Relaxed structures: Pm-3m HfRu(111) on Fd-3m C(111)

4 cells of HfRu(111) on 13 of C(111), with [1-10] along [3-41]; the film is strained by −0.4% and −0.4% in the plane and +0.5% along its normal. The learned potential PET-MAD placed the film on the substrate, for up to three pairs of terminations. DFT then relaxed up to 6 Å on each side of the interface, with the rest of the substrate held and the rest of the film rigid, and the same atoms of each slab alone.

The interface (182 C, 13 H, 28 Hf and 28 Ru atoms), relaxed in r2SCAN+rVV10:
251
Lattice="-2.5165 8.7173 0 -6.2911 -6.5379 0 0 0 40.96" pbc="T T F"
H -6.29 -3.632 6.756
H -3.773 -3.632 6.756
H -7.548 -1.453 6.756
H -5.031 -1.453 6.756
H -2.515 -1.453 6.756
H -6.29 0.726 6.756
H -3.773 0.726 6.756
H -1.257 0.726 6.756
H -7.548 2.905 6.756
H -5.031 2.905 6.756
H -2.515 2.905 6.756
H -3.773 5.085 6.756
H -2.515 7.264 6.756
C -6.291 -3.633 7.856
C -3.774 -3.633 7.856
C -7.549 -1.453 7.856
C -5.032 -1.453 7.856
C -2.516 -1.453 7.856
C -6.291 0.726 7.856
C -3.774 0.726 7.856
C -1.258 0.726 7.856
C -7.549 2.905 7.856
C -5.032 2.905 7.856
C -2.516 2.905 7.856
C -3.774 5.085 7.856
C -2.516 7.264 7.856
C -6.291 -5.086 8.34
C -5.032 -2.906 8.34
C -6.291 -0.727 8.34
C -3.774 -0.727 8.34
C -1.258 -0.727 8.34
C -7.549 1.452 8.34
C -5.032 1.452 8.34
C -2.516 1.452 8.34
C -6.29 3.632 8.34
C -3.774 3.632 8.34
C -1.258 3.632 8.34
C -5.032 5.811 8.34
C -2.516 5.811 8.34
C -6.291 -5.085 9.882
C -5.033 -2.906 9.882
C -6.291 -0.727 9.882
C -3.775 -0.727 9.882
C -1.258 -0.727 9.882
C -7.549 1.453 9.882
C -5.033 1.453 9.882
C -2.516 1.453 9.882
C -6.291 3.632 9.882
C -3.775 3.632 9.882
C -1.258 3.632 9.882
C -5.033 5.811 9.882
C -2.516 5.811 9.882
C -5.033 -4.359 10.395
C -6.291 -2.18 10.395
C -3.774 -2.18 10.395
C -7.549 0 10.395
C -5.033 0 10.395
C -2.516 0 10.395
C 0 -0.001 10.395
C -6.291 2.179 10.395
C -3.774 2.179 10.395
C -1.258 2.179 10.395
C -5.033 4.358 10.395
C -2.516 4.358 10.395
C -3.774 6.538 10.395
C -5.033 -4.359 11.932
C -6.291 -2.179 11.932
C -3.775 -2.179 11.932
C -7.549 0 11.932
C -5.033 0 11.932
C -2.517 0 11.932
C 0 0 11.932
C -6.291 2.179 11.932
C -3.775 2.179 11.932
C -1.258 2.179 11.932
C -5.033 4.359 11.932
C -2.517 4.359 11.932
C -3.775 6.538 11.932
C -6.291 -3.632 12.446
C -3.775 -3.632 12.446
C -7.549 -1.453 12.446
C -5.033 -1.453 12.446
C -2.517 -1.453 12.446
C -6.291 0.726 12.446
C -3.775 0.726 12.446
C -1.258 0.726 12.446
C -7.549 2.906 12.446
C -5.033 2.906 12.446
C -2.517 2.906 12.446
C -3.775 5.085 12.446
C -2.517 7.264 12.446
C -6.291 -3.632 13.987
C -3.775 -3.632 13.987
C -7.549 -1.453 13.987
C -5.033 -1.453 13.987
C -2.517 -1.453 13.987
C -6.291 0.726 13.987
C -3.775 0.726 13.987
C -1.258 0.726 13.987
C -7.549 2.906 13.987
C -5.033 2.906 13.987
C -2.517 2.906 13.987
C -3.775 5.085 13.987
C -2.517 7.264 13.987
C -6.291 -5.085 14.501
C -5.033 -2.906 14.501
C -6.291 -0.726 14.501
C -3.775 -0.726 14.501
C -1.258 -0.726 14.501
C -7.549 1.453 14.501
C -5.033 1.453 14.501
C -2.517 1.453 14.501
C -6.291 3.632 14.501
C -3.775 3.632 14.501
C -1.258 3.632 14.501
C -5.033 5.812 14.501
C -2.517 5.812 14.501
C -6.291 -5.085 16.042
C -5.033 -2.906 16.042
C -6.291 -0.726 16.042
C -3.775 -0.726 16.042
C -1.258 -0.726 16.042
C -7.549 1.453 16.042
C -5.033 1.453 16.042
C -2.517 1.453 16.042
C -6.291 3.632 16.042
C -3.775 3.632 16.042
C -1.258 3.632 16.042
C -5.033 5.812 16.042
C -2.517 5.812 16.042
C -5.033 -4.359 16.555
C -6.291 -2.179 16.555
C -3.775 -2.179 16.555
C -7.549 0 16.555
C -5.033 0 16.555
C -2.517 0 16.555
C 0 0 16.555
C -6.291 2.179 16.555
C -3.775 2.179 16.555
C -1.258 2.179 16.555
C -5.033 4.359 16.555
C -2.517 4.359 16.555
C -3.775 6.538 16.555
C -5.031 -4.355 18.091
C -6.288 -2.172 18.107
C -3.776 -2.175 18.113
C -7.556 0.001 18.108
C -5.035 0.001 18.099
C -2.517 0 18.112
C -0.003 -0.002 18.114
C -6.295 2.182 18.091
C -3.773 2.179 18.113
C -1.259 2.182 18.101
C -5.033 4.357 18.092
C -2.511 4.354 18.108
C -3.773 6.538 18.1
C -6.29 -3.626 18.582
C -3.77 -3.633 18.593
C -7.548 -1.451 18.617
C -2.512 -1.46 18.603
C -5.031 -1.44 18.629
C -6.296 0.728 18.583
C -3.784 0.727 18.604
C -1.255 0.734 18.605
C -7.551 2.913 18.593
C -5.038 2.904 18.595
C -2.509 2.899 18.631
C -3.772 5.082 18.583
C -2.527 7.261 18.631
C -6.273 -3.616 20.108
C -6.312 0.733 20.108
C -3.769 5.064 20.11
C -3.763 -3.64 20.189
C -7.548 -1.453 20.212
C -2.501 -1.46 20.192
C -3.787 0.719 20.188
C -1.258 0.743 20.192
C -7.547 2.917 20.192
C -5.042 2.9 20.193
C -5.03 -1.434 20.264
C -2.499 2.894 20.266
C -2.534 7.255 20.264
C -6.29 3.632 20.544
C -5.021 -2.907 20.642
C -7.553 1.459 20.642
C -3.778 3.626 20.637
C -6.274 -5.041 20.66
C -6.316 -0.677 20.691
C -3.743 -0.723 20.665
C -1.272 -0.7 20.668
C -5.078 1.443 20.663
C -2.532 1.423 20.672
C -1.201 3.629 20.691
C -5.003 5.776 20.663
C -2.544 5.762 20.692
Ru -5.976 -3.491 22.412
Ru -2.498 -0.031 22.428
Ru -6.58 0.916 22.417
Ru -3.814 4.722 22.418
Hf -6.186 -6.038 22.867
Hf -3.389 -2.526 22.874
Hf -7.55 -1.463 22.858
Hf -4.259 1.988 22.862
Ru -6.29 3.615 23.96
Ru -5.022 -0.766 24.146
Ru -1.913 2.513 24.139
Ru -3.13 6.908 24.134
Hf -5.7 -3.329 24.94
Hf -2.519 -0.025 24.946
Hf -6.867 1.056 24.939
Hf -3.787 4.386 24.94
Ru -6.276 -5.845 25.911
Ru -3.162 -2.577 25.91
Ru -7.55 -1.478 25.917
Ru -4.405 1.812 25.91
Hf -5.034 -0.765 26.794
Hf -1.902 2.522 26.789
Hf -6.29 3.608 26.773
Hf -3.137 6.885 26.79
Ru -5.664 -3.295 27.75
Ru -2.518 -0.026 27.75
Ru -6.922 1.063 27.75
Ru -3.776 4.332 27.75
Hf -6.293 -5.838 28.685
Hf -3.147 -2.569 28.685
Hf -7.551 -1.479 28.685
Hf -4.405 1.79 28.685
Ru -5.033 -0.753 29.628
Ru -1.887 2.516 29.628
Ru -6.291 3.605 29.628
Ru -3.146 6.874 29.628
Hf -5.662 -3.297 30.58
Hf -2.516 -0.028 30.58
Hf -6.92 1.062 30.58
Hf -3.774 4.331 30.58
Ru -6.29 -5.839 31.514
Ru -3.144 -2.57 31.514
Ru -7.548 -1.48 31.514
Ru -4.402 1.789 31.514
Hf -5.03 -0.755 32.5
Hf -1.885 2.514 32.5
Hf -6.289 3.604 32.5
Hf -3.143 6.873 32.5
Ru -5.657 -3.297 33.267
Ru -2.511 -0.028 33.267
Ru -6.915 1.062 33.267
Ru -3.77 4.331 33.267
Hf -6.288 -5.842 34.197
Hf -3.143 -2.573 34.197
Hf -7.546 -1.483 34.197
Hf -4.401 1.786 34.197

The slab of Fd-3m C(111) alone (182 C and 13 H atoms), relaxed in r2SCAN+rVV10:
195
Lattice="-2.5165 8.7173 0 -6.2911 -6.5379 0 0 0 28" pbc="T T F"
H -6.29 -3.632 7.022
H -3.773 -3.632 7.022
H -7.548 -1.453 7.022
H -5.031 -1.453 7.022
H -2.515 -1.453 7.022
H -6.29 0.726 7.022
H -3.773 0.726 7.022
H -1.257 0.726 7.022
H -7.548 2.905 7.022
H -5.031 2.905 7.022
H -2.515 2.905 7.022
H -3.773 5.085 7.022
H -2.515 7.264 7.022
C -6.291 -3.633 8.122
C -3.774 -3.633 8.122
C -7.549 -1.453 8.122
C -5.032 -1.453 8.122
C -2.516 -1.453 8.122
C -6.291 0.726 8.122
C -3.774 0.726 8.122
C -1.258 0.726 8.122
C -7.549 2.905 8.122
C -5.032 2.905 8.122
C -2.516 2.905 8.122
C -3.774 5.085 8.122
C -2.516 7.264 8.122
C -6.291 -5.086 8.606
C -5.032 -2.906 8.606
C -6.291 -0.727 8.606
C -3.774 -0.727 8.606
C -1.258 -0.727 8.606
C -7.549 1.452 8.606
C -5.032 1.452 8.606
C -2.516 1.452 8.606
C -6.29 3.632 8.606
C -3.774 3.632 8.606
C -1.258 3.632 8.606
C -5.032 5.811 8.606
C -2.516 5.811 8.606
C -6.291 -5.085 10.148
C -5.033 -2.906 10.148
C -6.291 -0.727 10.148
C -3.775 -0.727 10.148
C -1.258 -0.727 10.148
C -7.549 1.453 10.148
C -5.033 1.453 10.148
C -2.516 1.453 10.148
C -6.291 3.632 10.148
C -3.775 3.632 10.148
C -1.258 3.632 10.148
C -5.033 5.811 10.148
C -2.516 5.811 10.148
C -5.033 -4.359 10.66
C -6.291 -2.18 10.66
C -3.774 -2.18 10.66
C -7.549 0 10.66
C -5.033 0 10.66
C -2.516 0 10.66
C 0 -0.001 10.66
C -6.291 2.179 10.66
C -3.774 2.179 10.66
C -1.258 2.179 10.66
C -5.033 4.358 10.66
C -2.516 4.358 10.66
C -3.774 6.538 10.66
C -5.033 -4.359 12.198
C -6.291 -2.179 12.198
C -3.775 -2.179 12.198
C -7.549 0 12.198
C -5.033 0 12.198
C -2.517 0 12.198
C 0 0 12.198
C -6.291 2.179 12.198
C -3.775 2.179 12.198
C -1.258 2.179 12.198
C -5.033 4.359 12.198
C -2.517 4.359 12.198
C -3.775 6.538 12.198
C -6.291 -3.632 12.712
C -3.775 -3.632 12.712
C -7.549 -1.453 12.712
C -5.033 -1.453 12.712
C -2.517 -1.453 12.712
C -6.291 0.726 12.712
C -3.775 0.726 12.712
C -1.258 0.726 12.712
C -7.549 2.906 12.712
C -5.033 2.906 12.712
C -2.517 2.906 12.712
C -3.775 5.085 12.712
C -2.517 7.264 12.712
C -6.291 -3.632 14.253
C -3.775 -3.632 14.253
C -7.549 -1.453 14.253
C -5.033 -1.453 14.253
C -2.517 -1.453 14.253
C -6.291 0.726 14.253
C -3.775 0.726 14.253
C -1.258 0.726 14.253
C -7.549 2.906 14.253
C -5.033 2.906 14.253
C -2.517 2.906 14.253
C -3.775 5.085 14.253
C -2.517 7.264 14.253
C -6.291 -5.085 14.766
C -5.033 -2.906 14.766
C -6.291 -0.726 14.766
C -3.775 -0.726 14.766
C -1.258 -0.726 14.766
C -7.549 1.453 14.766
C -5.033 1.453 14.766
C -2.517 1.453 14.766
C -6.291 3.632 14.766
C -3.775 3.632 14.766
C -1.258 3.632 14.766
C -5.033 5.812 14.766
C -2.517 5.812 14.766
C -6.291 -5.085 16.307
C -5.033 -2.906 16.307
C -6.291 -0.726 16.307
C -3.775 -0.726 16.307
C -1.258 -0.726 16.307
C -7.549 1.453 16.307
C -5.033 1.453 16.307
C -2.517 1.453 16.307
C -6.291 3.632 16.307
C -3.775 3.632 16.307
C -1.258 3.632 16.307
C -5.033 5.812 16.307
C -2.517 5.812 16.307
C -5.033 -4.359 16.821
C -6.291 -2.179 16.821
C -3.775 -2.179 16.821
C -7.549 0 16.821
C -5.033 0 16.821
C -2.517 0 16.821
C 0 0 16.821
C -6.291 2.179 16.821
C -3.775 2.179 16.821
C -1.258 2.179 16.821
C -5.033 4.359 16.821
C -2.517 4.359 16.821
C -3.775 6.538 16.821
C -5.029 -4.355 18.377
C -6.29 -2.179 18.38
C -3.776 -2.177 18.378
C -7.549 -0.001 18.378
C -5.036 0.003 18.378
C -2.517 0.002 18.378
C -8.805 2.18 18.378
C -6.29 2.182 18.377
C -3.773 2.179 18.378
C -1.259 2.178 18.378
C -5.028 4.359 18.378
C -2.517 4.359 18.378
C -3.774 6.542 18.378
C -6.292 -3.635 18.86
C -3.77 -3.631 18.86
C -7.55 -1.454 18.861
C -2.517 -1.452 18.862
C -5.033 -1.45 18.861
C -6.294 0.729 18.861
C -3.777 0.726 18.862
C -1.257 0.724 18.861
C -7.548 2.908 18.86
C -5.031 2.906 18.862
C -2.516 2.905 18.86
C -3.773 5.088 18.862
C -2.514 7.265 18.862
C -6.29 -3.629 20.546
C -3.775 -3.628 20.548
C -7.55 -1.449 20.547
C -5.034 -1.449 20.548
C -2.516 -1.449 20.548
C -6.291 0.73 20.549
C -3.774 0.73 20.548
C -1.258 0.73 20.549
C -7.548 2.909 20.549
C -5.032 2.91 20.548
C -2.516 2.909 20.549
C -3.775 5.088 20.549
C -2.516 7.268 20.55
C -6.29 -5.081 20.814
C -5.033 -2.902 20.815
C -6.292 -0.723 20.814
C -3.775 -0.723 20.814
C -1.258 -0.723 20.815
C -7.549 1.456 20.816
C -5.033 1.457 20.814
C -2.516 1.456 20.814
C -6.291 3.636 20.815
C -3.774 3.635 20.815
C -1.257 3.636 20.813
C -5.033 5.815 20.815
C -2.517 5.815 20.814

The strained slab of Pm-3m HfRu(111) alone (28 Hf and 28 Ru atoms), relaxed in r2SCAN+rVV10:
56
Lattice="-2.5165 8.7173 0 -6.2911 -6.5379 0 0 0 25.6" pbc="T T F"
Ru -5.653 -3.268 6.921
Ru -2.507 0.003 6.921
Ru -6.91 1.091 6.921
Ru -3.767 4.361 6.921
Hf -6.281 -5.801 7.589
Hf -3.136 -2.532 7.589
Hf -7.54 -1.443 7.589
Hf -4.394 1.826 7.59
Ru -5.026 -0.726 8.557
Ru -1.88 2.542 8.557
Ru -6.284 3.632 8.557
Ru -3.138 6.901 8.557
Hf -5.653 -3.262 9.425
Hf -2.507 0.007 9.425
Hf -6.912 1.096 9.425
Hf -3.766 4.365 9.425
Ru -6.282 -5.803 10.394
Ru -3.136 -2.534 10.394
Ru -7.54 -1.444 10.394
Ru -4.394 1.825 10.394
Hf -5.024 -0.718 11.299
Hf -1.878 2.551 11.299
Hf -6.282 3.64 11.299
Hf -3.136 6.909 11.299
Ru -5.653 -3.258 12.25
Ru -2.507 0.011 12.25
Ru -6.911 1.101 12.25
Ru -3.765 4.37 12.25
Hf -6.282 -5.801 13.185
Hf -3.136 -2.532 13.185
Hf -7.54 -1.442 13.185
Hf -4.394 1.827 13.185
Ru -5.022 -0.716 14.128
Ru -1.876 2.553 14.128
Ru -6.28 3.643 14.128
Ru -3.135 6.912 14.128
Hf -5.651 -3.259 15.08
Hf -2.505 0.01 15.08
Hf -6.909 1.099 15.08
Hf -3.763 4.368 15.08
Ru -6.279 -5.802 16.014
Ru -3.133 -2.533 16.014
Ru -7.537 -1.443 16.014
Ru -4.391 1.826 16.014
Hf -5.019 -0.717 17
Hf -1.874 2.552 17
Hf -6.278 3.641 17
Hf -3.132 6.91 17
Ru -5.646 -3.259 17.767
Ru -2.5 0.01 17.767
Ru -6.904 1.099 17.767
Ru -3.759 4.368 17.767
Hf -6.277 -5.804 18.696
Hf -3.132 -2.535 18.696
Hf -7.535 -1.446 18.696
Hf -4.39 1.823 18.696

The interface (182 C, 13 H, 28 Hf and 28 Ru atoms), relaxed in r2SCAN+rVV10:
251
Lattice="-2.5165 8.7173 0 -6.2911 -6.5379 0 0 0 40.96" pbc="T T F"
H -6.29 -3.632 6.72
H -3.773 -3.632 6.72
H -7.548 -1.453 6.72
H -5.031 -1.453 6.72
H -2.515 -1.453 6.72
H -6.29 0.726 6.72
H -3.773 0.726 6.72
H -1.257 0.726 6.72
H -7.548 2.905 6.72
H -5.031 2.905 6.72
H -2.515 2.905 6.72
H -3.773 5.085 6.72
H -2.515 7.264 6.72
C -6.291 -3.633 7.82
C -3.774 -3.633 7.82
C -7.549 -1.453 7.82
C -5.032 -1.453 7.82
C -2.516 -1.453 7.82
C -6.291 0.726 7.82
C -3.774 0.726 7.82
C -1.258 0.726 7.82
C -7.549 2.905 7.82
C -5.032 2.905 7.82
C -2.516 2.905 7.82
C -3.774 5.085 7.82
C -2.516 7.264 7.82
C -6.291 -5.086 8.305
C -5.032 -2.906 8.305
C -6.291 -0.727 8.305
C -3.774 -0.727 8.305
C -1.258 -0.727 8.305
C -7.549 1.452 8.305
C -5.032 1.452 8.305
C -2.516 1.452 8.305
C -6.29 3.632 8.305
C -3.774 3.632 8.305
C -1.258 3.632 8.305
C -5.032 5.811 8.305
C -2.516 5.811 8.305
C -6.291 -5.085 9.846
C -5.033 -2.906 9.846
C -6.291 -0.727 9.846
C -3.775 -0.727 9.846
C -1.258 -0.727 9.846
C -7.549 1.453 9.846
C -5.033 1.453 9.846
C -2.516 1.453 9.846
C -6.291 3.632 9.846
C -3.775 3.632 9.846
C -1.258 3.632 9.846
C -5.033 5.811 9.846
C -2.516 5.811 9.846
C -5.033 -4.359 10.359
C -6.291 -2.18 10.359
C -3.774 -2.18 10.359
C -7.549 0 10.359
C -5.033 0 10.359
C -2.516 0 10.359
C 0 -0.001 10.359
C -6.291 2.179 10.359
C -3.774 2.179 10.359
C -1.258 2.179 10.359
C -5.033 4.358 10.359
C -2.516 4.358 10.359
C -3.774 6.538 10.359
C -5.033 -4.359 11.896
C -6.291 -2.179 11.896
C -3.775 -2.179 11.896
C -7.549 0 11.896
C -5.033 0 11.896
C -2.517 0 11.896
C 0 0 11.896
C -6.291 2.179 11.896
C -3.775 2.179 11.896
C -1.258 2.179 11.896
C -5.033 4.359 11.896
C -2.517 4.359 11.896
C -3.775 6.538 11.896
C -6.291 -3.632 12.41
C -3.775 -3.632 12.41
C -7.549 -1.453 12.41
C -5.033 -1.453 12.41
C -2.517 -1.453 12.41
C -6.291 0.726 12.41
C -3.775 0.726 12.41
C -1.258 0.726 12.41
C -7.549 2.906 12.41
C -5.033 2.906 12.41
C -2.517 2.906 12.41
C -3.775 5.085 12.41
C -2.517 7.264 12.41
C -6.291 -3.632 13.951
C -3.775 -3.632 13.951
C -7.549 -1.453 13.951
C -5.033 -1.453 13.951
C -2.517 -1.453 13.951
C -6.291 0.726 13.951
C -3.775 0.726 13.951
C -1.258 0.726 13.951
C -7.549 2.906 13.951
C -5.033 2.906 13.951
C -2.517 2.906 13.951
C -3.775 5.085 13.951
C -2.517 7.264 13.951
C -6.291 -5.085 14.465
C -5.033 -2.906 14.465
C -6.291 -0.726 14.465
C -3.775 -0.726 14.465
C -1.258 -0.726 14.465
C -7.549 1.453 14.465
C -5.033 1.453 14.465
C -2.517 1.453 14.465
C -6.291 3.632 14.465
C -3.775 3.632 14.465
C -1.258 3.632 14.465
C -5.033 5.812 14.465
C -2.517 5.812 14.465
C -6.291 -5.085 16.006
C -5.033 -2.906 16.006
C -6.291 -0.726 16.006
C -3.775 -0.726 16.006
C -1.258 -0.726 16.006
C -7.549 1.453 16.006
C -5.033 1.453 16.006
C -2.517 1.453 16.006
C -6.291 3.632 16.006
C -3.775 3.632 16.006
C -1.258 3.632 16.006
C -5.033 5.812 16.006
C -2.517 5.812 16.006
C -5.033 -4.359 16.52
C -6.291 -2.179 16.52
C -3.775 -2.179 16.52
C -7.549 0 16.52
C -5.033 0 16.52
C -2.517 0 16.52
C 0 0 16.52
C -6.291 2.179 16.52
C -3.775 2.179 16.52
C -1.258 2.179 16.52
C -5.033 4.359 16.52
C -2.517 4.359 16.52
C -3.775 6.538 16.52
C -5.032 -4.361 18.061
C -6.285 -2.183 18.071
C -3.777 -2.172 18.071
C -7.549 0.001 18.062
C -5.04 -0.004 18.072
C -2.515 0 18.062
C -0.001 0 18.071
C -6.289 2.179 18.072
C -3.776 2.182 18.062
C -1.257 2.185 18.072
C -5.029 4.358 18.061
C -2.518 4.356 18.062
C -3.775 6.538 18.072
C -6.278 -3.636 18.574
C -3.773 -3.629 18.55
C -7.547 -1.456 18.551
C -5.034 -1.452 18.593
C -2.519 -1.443 18.572
C -6.3 0.721 18.575
C -3.779 0.725 18.552
C -1.258 0.73 18.566
C -7.55 2.903 18.568
C -5.026 2.913 18.571
C -2.525 2.908 18.571
C -3.771 5.077 18.57
C -2.516 7.265 18.568
C -3.774 -3.626 20.103
C -7.544 -1.456 20.108
C -3.781 0.723 20.107
C -6.271 -3.638 20.162
C -5.033 -1.451 20.235
C -2.519 -1.434 20.16
C -6.307 0.714 20.163
C -1.27 0.731 20.16
C -7.54 2.914 20.163
C -5.038 2.915 20.159
C -2.52 2.898 20.159
C -3.765 5.084 20.158
C -2.514 7.253 20.163
C -5.073 1.455 20.546
C -1.239 3.598 20.547
C -5.011 5.84 20.542
C -6.289 -5.07 20.61
C -1.272 -0.732 20.609
C -7.539 1.445 20.618
C -2.532 1.454 20.598
C -6.283 3.646 20.597
C -2.51 5.799 20.594
C -5.016 -2.916 20.652
C -6.309 -0.733 20.654
C -3.771 -0.708 20.654
C -3.774 3.632 20.673
Hf -0.023 0.018 22.336
Hf -4.025 1.187 22.384
Hf -1.54 4.652 22.383
Hf -5.819 5.106 22.381
Ru -5.746 -3.94 23.394
Ru -2.542 -0.79 23.382
Ru -6.89 0.41 23.368
Ru -3.8 3.647 23.458
Hf -5.06 -1.438 24.184
Hf -1.852 1.874 24.268
Hf -6.3 2.849 24.252
Hf -3.234 6.209 24.262
Ru -3.191 -3.282 25.229
Ru -0.024 0.006 25.195
Ru -4.4 1.092 25.227
Ru -1.289 4.4 25.229
Hf -5.671 -3.976 26.107
Hf -2.557 -0.714 26.105
Hf -6.94 0.359 26.101
Hf -3.798 3.641 26.149
Ru -5.056 -1.443 27.054
Ru -1.899 1.825 27.062
Ru -6.32 2.903 27.06
Ru -3.175 6.193 27.06
Hf -3.169 -3.261 27.985
Hf -0.024 0.008 27.985
Hf -4.427 1.098 27.985
Hf -1.282 4.366 27.985
Ru -5.686 -3.988 28.919
Ru -2.54 -0.719 28.919
Ru -6.944 0.371 28.919
Ru -3.798 3.64 28.919
Hf -5.055 -1.445 29.886
Hf -1.909 1.824 29.886
Hf -6.313 2.914 29.886
Hf -3.167 6.183 29.886
Ru -3.167 -3.26 30.788
Ru -0.021 0.009 30.788
Ru -4.425 1.099 30.788
Ru -1.28 4.368 30.788
Hf -5.681 -3.987 31.761
Hf -2.536 -0.718 31.761
Hf -6.94 0.372 31.761
Hf -3.794 3.641 31.761
Ru -5.052 -1.443 32.614
Ru -1.907 1.826 32.614
Ru -6.311 2.916 32.614
Ru -3.165 6.185 32.614
Hf -3.163 -3.261 33.614
Hf -0.017 0.008 33.614
Hf -4.421 1.098 33.614
Hf -1.275 4.367 33.614
Ru -5.677 -3.988 34.266
Ru -2.531 -0.719 34.266
Ru -6.935 0.37 34.266
Ru -3.79 3.639 34.266

The strained slab of Pm-3m HfRu(111) alone (28 Hf and 28 Ru atoms), relaxed in r2SCAN+rVV10:
56
Lattice="-2.5165 8.7173 0 -6.2911 -6.5379 0 0 0 25.6" pbc="T T F"
Hf -3.163 -3.257 6.933
Hf -0.018 0.012 6.933
Hf -4.422 1.102 6.933
Hf -1.276 4.371 6.933
Ru -5.68 -3.985 7.855
Ru -2.534 -0.716 7.855
Ru -6.938 0.374 7.855
Ru -3.792 3.643 7.855
Hf -5.051 -1.44 8.62
Hf -1.905 1.829 8.62
Hf -6.309 2.919 8.62
Hf -3.163 6.188 8.62
Ru -3.163 -3.255 9.602
Ru -0.018 0.014 9.602
Ru -4.422 1.104 9.602
Ru -1.276 4.373 9.602
Hf -5.68 -3.982 10.54
Hf -2.535 -0.713 10.54
Hf -6.939 0.377 10.54
Hf -3.793 3.646 10.54
Ru -5.052 -1.44 11.494
Ru -1.906 1.829 11.494
Ru -6.31 2.919 11.494
Ru -3.164 6.188 11.494
Hf -3.165 -3.257 12.412
Hf -0.019 0.012 12.412
Hf -4.423 1.102 12.412
Hf -1.277 4.371 12.412
Ru -5.681 -3.983 13.346
Ru -2.536 -0.714 13.346
Ru -6.939 0.376 13.346
Ru -3.794 3.645 13.346
Hf -5.05 -1.44 14.312
Hf -1.905 1.829 14.312
Hf -6.308 2.918 14.312
Hf -3.163 6.187 14.312
Ru -3.163 -3.255 15.215
Ru -0.017 0.014 15.215
Ru -4.421 1.104 15.215
Ru -1.275 4.373 15.215
Hf -5.677 -3.982 16.187
Hf -2.531 -0.713 16.187
Hf -6.935 0.376 16.187
Hf -3.79 3.645 16.187
Ru -5.048 -1.438 17.041
Ru -1.902 1.831 17.041
Ru -6.306 2.921 17.041
Ru -3.161 6.19 17.041
Hf -3.158 -3.256 18.041
Hf -0.012 0.013 18.041
Hf -4.416 1.102 18.041
Hf -1.271 4.371 18.041
Ru -5.673 -3.984 18.693
Ru -2.527 -0.715 18.693
Ru -6.931 0.375 18.693
Ru -3.785 3.644 18.693
